Relaxed structures from a DFT study of CF adsorbed on fluorinated monoclinic HfO2(-111), with 18.3 F per nm²

They can include metastable forms and reference structures, such as a clean host or a free molecule. Learned potentials proposed many of the starting structures, and made any amorphous part.

A slab (CF49Hf36O48, net moment 1 μB), relaxed in r2SCAN+rVV10 with the first 48 atoms held:
134
Lattice="11.8704 0 0 -4.9449 11.0328 0 0 0 28" pbc="T T F"
F 9.338 1.95 5.002
F 3.736 5.632 5
F -1.868 9.308 5
F 6.496 1.331 5.55
F 0.893 5.012 5.549
F 7.156 8.689 5.55
F 2.478 2.905 5.79
F 8.741 6.584 5.793
F 3.136 10.257 5.793
F -0.059 2.375 5.91
F 6.208 6.051 5.912
F 0.603 9.726 5.913
F 7.902 3.656 6.112
F 2.297 7.333 6.113
F -3.308 11.009 6.113
F 10.588 0.273 6.436
F 4.982 3.952 6.436
F -0.624 7.63 6.437
O 4.238 0.622 6.831
Hf 9.644 2.478 6.787
O -1.368 4.301 6.831
Hf 4.039 6.155 6.787
O 4.898 7.978 6.832
Hf -1.566 9.832 6.787
Hf 6.326 0.195 7.047
Hf 0.721 3.875 7.045
Hf 6.986 7.552 7.046
Hf 3.796 2.488 7.232
Hf -1.809 6.166 7.234
Hf 4.457 9.844 7.234
F 8.348 0.873 7.5
F 2.743 4.551 7.499
F -2.862 8.229 7.502
Hf 0.484 0.349 7.714
Hf 6.749 4.027 7.713
Hf 1.143 7.705 7.713
F 1.806 2.053 7.871
O 5.873 2.157 7.941
F 8.072 5.729 7.873
O 0.267 5.835 7.941
F 2.467 9.407 7.875
O 6.533 9.512 7.942
O -0.677 2.062 8.205
O 5.588 5.74 8.205
O -0.017 9.419 8.206
O 8.494 3.226 8.455
O 2.889 6.904 8.455
O -2.716 10.583 8.455
O 3.808 2.923 9.166
O -1.798 6.593 9.188
O 4.476 10.261 9.17
O 6.605 0.196 9.463
O 0.985 3.892 9.483
O 7.27 7.55 9.497
O 0.211 0.249 9.816
O 6.481 3.933 9.816
O 0.869 7.605 9.818
Hf 5.499 1.97 10.08
Hf -0.114 5.659 10.114
Hf 6.174 9.323 10.088
O 4.215 0.418 10.231
Hf -0.289 2.312 10.302
O -1.397 4.098 10.299
Hf 5.975 5.987 10.298
O 4.876 7.773 10.275
Hf 0.371 9.667 10.287
O 9.632 1.675 10.526
Hf 8.528 3.454 10.509
O 4.026 5.362 10.535
Hf 2.925 7.145 10.51
O -1.573 9.041 10.537
Hf -2.677 10.834 10.507
Hf 8.341 0.125 10.703
Hf 2.731 3.808 10.716
Hf -2.854 7.489 10.752
O 1.751 1.864 10.979
O 8.04 5.522 11.009
O 2.427 9.203 10.984
O 7.233 1.886 11.312
O 1.638 5.589 11.339
O -3.951 9.258 11.333
O 4.427 2.86 11.627
O 5.096 10.218 11.633
O -1.188 6.552 11.696
O 0.419 9.932 12.337
O -0.257 2.537 12.36
O 5.996 6.203 12.356
O 2.714 0.122 12.548
O 8.873 3.623 12.604
O 3.306 7.405 12.608
O 3.047 10.978 12.85
F 0.171 0.046 12.932
O 2.371 3.62 12.863
F 6.426 3.719 12.924
O 8.597 7.286 12.95
F 0.814 7.419 12.983
Hf 1.507 1.748 13.103
Hf 7.756 5.392 13.077
Hf 2.151 9.119 13.082
F 5.518 1.234 13.309
F -0.068 4.883 13.329
F 6.151 8.556 13.282
Hf 4.448 3.295 13.564
Hf 5.108 10.632 13.562
Hf 7.544 1.91 13.741
Hf -1.182 6.991 13.657
Hf 1.913 5.578 13.777
Hf -3.719 9.269 13.777
O -1.63 8.899 13.875
O 9.63 1.455 14.005
Hf -1.393 3.289 14.033
O 4.008 5.157 13.977
Hf 4.853 6.975 14.013
Hf -0.744 10.697 13.991
F -2.297 5.36 14.247
F 3.287 1.847 14.393
F 3.914 9.188 14.377
F 0.35 2.136 14.703
F 6.645 5.825 14.698
F 0.993 9.501 14.679
F -2.972 10.903 14.784
F 8.3 3.386 14.916
F 2.721 7.068 14.917
F 5.765 2.886 15.011
F 6.474 10.127 15.001
F 0.168 6.532 15.054
F 7.347 0.767 15.238
F 1.773 4.437 15.274
C -3.562 8.171 15.668
F 4.404 0.052 15.828
F -1.101 3.801 15.828
F -2.483 7.278 15.768
F 5.221 7.54 15.783
F 7.759 8.229 16.837

A slab (CF49Hf36O48, net moment 1 μB), relaxed in r2SCAN+rVV10 with the first 48 atoms held:
134
Lattice="11.8704 0 0 -4.9449 11.0328 0 0 0 28" pbc="T T F"
F 9.338 1.95 5.002
F 3.736 5.632 5
F -1.868 9.308 5
F 6.496 1.331 5.55
F 0.893 5.012 5.549
F 7.156 8.689 5.55
F 2.478 2.905 5.79
F 8.741 6.584 5.793
F 3.136 10.257 5.793
F -0.059 2.375 5.91
F 6.208 6.051 5.912
F 0.603 9.726 5.913
F 7.902 3.656 6.112
F 2.297 7.333 6.113
F -3.308 11.009 6.113
F 10.588 0.273 6.436
F 4.982 3.952 6.436
F -0.624 7.63 6.437
O 4.238 0.622 6.831
Hf 9.644 2.478 6.787
O -1.368 4.301 6.831
Hf 4.039 6.155 6.787
O 4.898 7.978 6.832
Hf -1.566 9.832 6.787
Hf 6.326 0.195 7.047
Hf 0.721 3.875 7.045
Hf 6.986 7.552 7.046
Hf 3.796 2.488 7.232
Hf -1.809 6.166 7.234
Hf 4.457 9.844 7.234
F 8.348 0.873 7.5
F 2.743 4.551 7.499
F -2.862 8.229 7.502
Hf 0.484 0.349 7.714
Hf 6.749 4.027 7.713
Hf 1.143 7.705 7.713
F 1.806 2.053 7.871
O 5.873 2.157 7.941
F 8.072 5.729 7.873
O 0.267 5.835 7.941
F 2.467 9.407 7.875
O 6.533 9.512 7.942
O -0.677 2.062 8.205
O 5.588 5.74 8.205
O -0.017 9.419 8.206
O 8.494 3.226 8.455
O 2.889 6.904 8.455
O -2.716 10.583 8.455
O 3.818 2.903 9.171
O -1.795 6.598 9.167
O 4.472 10.273 9.188
O 6.622 0.21 9.515
O 0.993 3.873 9.467
O 7.253 7.571 9.492
O 0.207 0.254 9.822
O 6.482 3.922 9.817
O 0.872 7.607 9.815
Hf 5.506 1.966 10.088
Hf -0.104 5.652 10.087
Hf 6.144 9.344 10.139
O 4.215 0.419 10.261
Hf -0.286 2.312 10.297
O -1.399 4.103 10.264
Hf 5.973 5.997 10.287
O 4.861 7.77 10.276
Hf 0.377 9.671 10.295
O 9.635 1.693 10.536
Hf 8.541 3.482 10.492
O 4.03 5.346 10.524
Hf 2.922 7.127 10.508
O -1.572 9.045 10.529
Hf -2.681 10.826 10.514
Hf 2.738 3.798 10.709
Hf -2.863 7.504 10.71
Hf 8.388 0.113 10.767
O 1.77 1.846 10.982
O 8.03 5.542 10.971
O 2.437 9.189 10.992
O 1.626 5.56 11.315
O -3.958 9.276 11.339
O 7.268 1.909 11.373
O 4.44 2.845 11.639
O -1.178 6.54 11.635
O 5.062 10.193 11.711
O -0.214 2.623 12.334
O 6.002 6.257 12.34
O 0.398 9.9 12.343
O 2.66 0.062 12.612
O 8.856 3.725 12.606
O 3.249 7.283 12.601
O 2.396 3.624 12.844
F 6.426 3.773 12.887
O -3.225 7.318 12.852
F 0.816 7.404 12.944
O 2.982 10.969 12.932
F 0.173 0.076 12.989
Hf 1.498 1.771 13.082
Hf 7.755 5.481 13.059
Hf 2.155 9.084 13.056
F 5.548 1.211 13.319
F -0.102 4.921 13.316
F 6.22 8.557 13.36
Hf 7.594 1.99 13.572
Hf 4.471 3.271 13.575
Hf -1.159 6.969 13.58
O 9.631 1.549 13.689
Hf 1.948 5.584 13.724
Hf -3.668 9.269 13.797
Hf 5.111 10.66 13.757
Hf -1.386 3.341 14.034
O 4.038 5.128 13.987
Hf 4.864 6.968 14.034
O -1.564 8.842 13.959
Hf -0.725 10.666 14.025
F 3.962 8.987 14.218
F 3.264 1.837 14.383
F -2.348 5.482 14.354
F 0.306 2.1 14.68
F 6.625 5.8 14.682
F 1.063 9.521 14.687
F 8.399 3.328 14.907
F 2.716 7.02 14.936
F -2.816 10.736 14.94
F 5.883 2.85 14.956
F 0.142 6.565 15.031
F 6.567 10.168 15.069
F 1.745 4.425 15.213
F 8.126 8.073 15.266
F 7.573 0.882 15.376
C 8.872 0.06 15.745
F 4.609 0.209 15.785
F -1.071 3.806 15.832
F 5.197 7.49 15.821
F 3.479 10.29 16.65

A slab (CF49Hf36O48, net moment 1 μB), relaxed in r2SCAN+rVV10 with the first 48 atoms held:
134
Lattice="11.8704 0 0 -4.9449 11.0328 0 0 0 28" pbc="T T F"
F 9.338 1.95 5.002
F 3.736 5.632 5
F -1.868 9.308 5
F 6.496 1.331 5.55
F 0.893 5.012 5.549
F 7.156 8.689 5.55
F 2.478 2.905 5.79
F 8.741 6.584 5.793
F 3.136 10.257 5.793
F -0.059 2.375 5.91
F 6.208 6.051 5.912
F 0.603 9.726 5.913
F 7.902 3.656 6.112
F 2.297 7.333 6.113
F -3.308 11.009 6.113
F 10.588 0.273 6.436
F 4.982 3.952 6.436
F -0.624 7.63 6.437
O 4.238 0.622 6.831
Hf 9.644 2.478 6.787
O -1.368 4.301 6.831
Hf 4.039 6.155 6.787
O 4.898 7.978 6.832
Hf -1.566 9.832 6.787
Hf 6.326 0.195 7.047
Hf 0.721 3.875 7.045
Hf 6.986 7.552 7.046
Hf 3.796 2.488 7.232
Hf -1.809 6.166 7.234
Hf 4.457 9.844 7.234
F 8.348 0.873 7.5
F 2.743 4.551 7.499
F -2.862 8.229 7.502
Hf 0.484 0.349 7.714
Hf 6.749 4.027 7.713
Hf 1.143 7.705 7.713
F 1.806 2.053 7.871
O 5.873 2.157 7.941
F 8.072 5.729 7.873
O 0.267 5.835 7.941
F 2.467 9.407 7.875
O 6.533 9.512 7.942
O -0.677 2.062 8.205
O 5.588 5.74 8.205
O -0.017 9.419 8.206
O 8.494 3.226 8.455
O 2.889 6.904 8.455
O -2.716 10.583 8.455
O 3.807 2.915 9.176
O -1.792 6.587 9.172
O 4.472 10.267 9.168
O 6.599 0.21 9.484
O 1.001 3.885 9.495
O 7.265 7.548 9.477
O 0.211 0.251 9.817
O 6.479 3.928 9.816
O 0.871 7.605 9.819
Hf 5.486 1.983 10.106
Hf -0.095 5.651 10.093
Hf 6.171 9.32 10.084
O 4.204 0.421 10.268
Hf -0.289 2.313 10.301
O -1.396 4.098 10.271
Hf 5.97 5.984 10.294
O 4.875 7.772 10.261
Hf 0.367 9.674 10.305
O 9.627 1.682 10.536
Hf 8.535 3.472 10.501
O 4.021 5.367 10.526
Hf 2.925 7.154 10.516
O -1.575 9.036 10.544
Hf -2.682 10.823 10.516
Hf 8.345 0.118 10.7
Hf 2.752 3.806 10.741
Hf -2.864 7.479 10.716
O 1.762 1.851 10.989
O 8.029 5.52 10.997
O 2.412 9.214 10.987
O 7.24 1.908 11.348
O -3.967 9.247 11.326
O 1.642 5.586 11.359
O -1.178 6.534 11.637
O 5.095 10.204 11.624
O 4.447 2.878 11.661
O -0.27 2.558 12.35
O 5.989 6.189 12.351
O 0.42 9.973 12.359
O 2.621 0.028 12.604
O 8.88 3.681 12.613
O 3.326 7.448 12.587
O 3.054 10.972 12.848
F 0.163 0.048 12.92
O 2.348 3.611 12.883
O -3.25 7.285 12.857
F 0.808 7.442 12.933
Hf 1.474 1.747 13.08
F 6.419 3.696 13.134
Hf 7.738 5.427 13.092
Hf 2.144 9.122 13.1
F -0.125 4.892 13.318
F 6.166 8.559 13.307
F 5.525 1.325 13.436
Hf 7.615 1.906 13.631
Hf -1.183 6.974 13.571
Hf 5.123 10.621 13.561
Hf 4.387 3.313 13.654
Hf -3.665 9.264 13.741
Hf 1.885 5.6 13.762
O 9.658 1.462 13.949
O 3.949 5.213 13.941
O -1.589 8.848 13.913
Hf 4.843 7 14.031
Hf -0.746 10.701 14.05
Hf -1.405 3.31 14.064
F 3.225 1.768 14.372
F -2.36 5.484 14.364
F 3.917 9.198 14.39
F 0.337 2.14 14.696
F 6.611 5.873 14.695
F 1.012 9.573 14.707
F 8.328 3.357 14.908
F 2.631 7.151 14.857
F -2.904 10.751 14.907
F 0.143 6.551 15.009
F 6.449 10.208 15.002
F 7.308 0.907 15.215
F 8.063 8.128 15.249
F 5.351 3.089 15.302
F 1.744 4.46 15.262
F -1.089 3.834 15.844
F 5.09 7.476 15.838
C 4.449 0.056 16.21
F 3.587 0.763 16.926
F 0.469 10.695 17.012
